Relaxed surfaces of Mg2CdSe3 (Cmc21)

Miller indices refer to the conventional cell with roughly a = 12.7 Å, b = 7.3 Å, c = 6.9 Å. A slab's termination, or an adsorbate's site, needn't be the most stable one. Unless it was free, the lattice is the bulk crystal's, which may come from another functional.

A (110) slab (4 Cd, 8 Mg and 12 Se atoms), relaxed in r2SCAN+rVV10:
24
Lattice="6.8857 0 0 0 7.3415 0 0 0 24.9856" pbc="T T F"
Se 2.586 0.412 7.039
Se 6.116 3.162 7.068
Mg 0.237 0.958 7.654
Cd 3.7 2.617 7.717
Mg 6.812 4.294 9.225
Mg 3.366 6.679 9.201
Se 5.956 6.726 9.276
Se 2.51 4.265 9.395
Se 2.588 0.62 11.325
Se 5.942 3.128 11.374
Cd 6.811 0.618 11.479
Mg 3.368 3.066 11.497
Mg 6.811 4.266 13.489
Cd 3.368 6.714 13.507
Se 2.499 4.204 13.611
Se 6.031 6.712 13.661
Se 5.952 3.067 15.591
Se 2.513 0.605 15.71
Mg 6.808 0.653 15.785
Mg 3.369 3.037 15.76
Cd 0.258 4.714 17.268
Mg 3.68 6.374 17.332
Se 2.673 4.17 17.918
Se 6.029 6.92 17.947

A (100) slab (4 Cd, 8 Mg and 12 Se atoms), relaxed in r2SCAN+rVV10 with the first 8 atoms held:
24
Lattice="6.8857 0 0 0 7.344 0 0 0 24.9596" pbc="T T F"
Cd 3.442 2.425 11.412
Se 6.096 2.393 11.412
Cd 6.885 4.919 11.412
Se 2.653 4.951 11.412
Mg 6.884 1.219 13.547
Mg 3.442 6.125 13.547
Se 2.566 1.189 13.585
Se 6.009 6.155 13.585
Se 6.07 2.357 7.084
Se 2.628 4.987 7.084
Mg 3.689 2.808 7.627
Mg 0.246 4.536 7.627
Se 2.549 1.207 9.236
Mg 6.841 1.227 9.216
Mg 3.398 6.117 9.216
Se 5.992 6.137 9.236
Se 6.007 2.461 15.602
Se 2.564 4.883 15.602
Mg 3.418 2.454 15.695
Mg 6.861 4.89 15.695
Cd 0.328 0.829 17.28
Cd 3.771 6.515 17.28
Se 2.733 1.423 17.919
Se 6.176 5.921 17.919

A (010) slab (6 Cd, 12 Mg and 18 Se atoms), relaxed in r2SCAN+rVV10:
36
Lattice="6.8857 0 0 0 12.7145 0 0 0 23.0172" pbc="T T F"
Se 6.065 2.186 6.974
Se 6.171 6.357 7.041
Se 6.065 10.529 6.974
Mg 3.752 2.126 7.785
Mg 3.752 10.588 7.785
Cd 3.806 6.357 7.894
Cd 6.729 0 8.24
Mg 6.787 4.232 8.293
Mg 6.787 8.482 8.293
Se 2.563 0 8.454
Se 2.502 4.189 8.556
Se 2.502 8.526 8.556
Se 5.907 4.19 10.762
Se 5.907 8.524 10.762
Se 6.001 0 10.857
Cd 3.342 0 11.022
Mg 3.337 4.221 11.008
Mg 3.337 8.493 11.008
Mg 6.78 2.136 12.01
Cd 6.785 6.357 11.995
Mg 6.78 10.578 12.01
Se 2.558 6.357 12.16
Se 2.465 2.167 12.255
Se 2.465 10.547 12.255
Se 5.945 2.168 14.461
Se 5.945 10.546 14.461
Se 6.006 6.357 14.563
Mg 3.344 2.125 14.724
Mg 3.344 10.59 14.724
Cd 3.286 6.357 14.778
Cd 0.363 0 15.123
Mg 0.309 4.231 15.232
Mg 0.309 8.483 15.232
Se 2.729 0 15.976
Se 2.623 4.172 16.043
Se 2.623 8.543 16.043

A (310) slab (6 Cd, 12 Mg and 18 Se atoms), relaxed in r2SCAN+rVV10:
36
Lattice="6.8857 0 0 0 12.7187 0 0 0 23.003" pbc="T T F"
Se 2.721 7.468 6.949
Se 2.625 3.121 6.975
Se 2.624 11.649 7.062
Mg 0.308 3.159 7.776
Cd 0.365 7.434 7.837
Mg 0.295 11.666 7.805
Mg 3.337 1.045 8.26
Cd 3.303 5.284 8.27
Mg 3.34 9.551 8.285
Se 5.948 1.061 8.447
Se 6.007 5.253 8.544
Se 5.941 9.587 8.542
Se 2.554 1.104 10.763
Se 2.465 9.472 10.757
Se 2.474 5.294 10.857
Cd 6.783 1.077 11.009
Mg 6.787 5.297 11.008
Mg 6.78 9.518 10.991
Mg 3.337 3.19 12.012
Mg 3.344 7.41 11.995
Cd 3.34 11.631 11.994
Se 5.917 7.413 12.146
Se 5.908 3.236 12.246
Se 5.997 11.603 12.24
Se 2.498 3.121 14.461
Se 2.564 7.454 14.459
Se 2.505 11.647 14.556
Mg 6.783 3.156 14.718
Cd 6.746 7.424 14.733
Mg 6.78 11.662 14.743
Mg 3.737 1.042 15.198
Cd 3.808 5.273 15.166
Mg 3.751 9.548 15.227
Se 6.067 1.059 15.941
Se 6.067 9.587 16.028
Se 6.164 5.239 16.054
